Relaxed structures: monolayer SnS2 on Rh(100)

The learned potential PET-MAD placed the sheet on the contact. DFT then relaxed the sheet and the contact's outer planes.

The sheet on a slab of the contact (Rh25S6Sn3), relaxed in r2SCAN+rVV10:
34
Lattice="3.6552 0 0 -1.8276 9.4965 0 0 0 27.8206" pbc="T T F"
Rh 0 0 7.031
Rh 1.828 1.899 7.031
Rh 0 3.799 7.031
Rh 1.828 5.698 7.031
Rh 0 7.597 7.031
Rh 1.828 0 8.894
Rh 0 1.899 8.894
Rh 1.828 3.799 8.894
Rh 0 5.698 8.894
Rh 1.828 7.597 8.894
Rh 0 0 10.821
Rh 1.828 1.899 10.821
Rh 0 3.799 10.821
Rh 1.828 5.698 10.821
Rh 0 7.597 10.821
Rh 1.828 0 12.733
Rh 0 1.899 12.733
Rh 1.828 3.799 12.733
Rh 0 5.698 12.733
Rh 1.828 7.597 12.733
Rh 1.827 1.849 14.635
Rh 1.826 5.696 14.679
Rh -0.001 7.607 14.666
Rh 1.828 9.489 14.684
Rh 0 3.786 15.123
S -0.001 5.893 16.112
S 0 9.436 16.06
S 1.828 3.171 16.411
Sn 0.004 1.61 18.818
Sn 1.831 5.039 18.903
Sn 0.005 7.986 19.186
S 0.003 3.788 20.181
S 1.832 0.727 20.415
S 1.833 6.961 20.67

The sheet on a slab of the contact (Rh30S6Sn3), relaxed in r2SCAN+rVV10:
39
Lattice="3.6552 0 0 -1.8276 9.4965 0 0 0 29.7682" pbc="T T F"
Rh 1.828 0 7.034
Rh 0 1.899 7.034
Rh 1.828 3.799 7.034
Rh 0 5.698 7.034
Rh 1.828 7.597 7.034
Rh 0 0 8.892
Rh 1.828 1.899 8.892
Rh 0 3.799 8.892
Rh 1.828 5.698 8.892
Rh 0 7.597 8.892
Rh 1.828 0 10.823
Rh 0 1.899 10.823
Rh 1.828 3.799 10.823
Rh 0 5.698 10.823
Rh 1.828 7.597 10.823
Rh 0 0 12.756
Rh 1.828 1.899 12.756
Rh 0 3.799 12.756
Rh 1.828 5.698 12.756
Rh 0 7.597 12.756
Rh 1.828 0 14.654
Rh 0 1.899 14.654
Rh 1.828 3.799 14.654
Rh 0 5.698 14.654
Rh 1.828 7.597 14.654
Rh 0 0.017 16.592
Rh 1.827 1.895 16.599
Rh 0.001 3.746 16.565
Rh -0.001 7.602 16.613
Rh 1.828 5.695 17.014
S 0 1.849 17.991
S 1.827 7.804 18.037
S -0.001 5.1 18.31
Sn 1.822 3.545 20.767
Sn -0.006 6.962 20.87
Sn -0.007 0.405 21.133
S 1.821 5.709 22.151
S -0.006 2.647 22.354
S -0.007 8.89 22.628
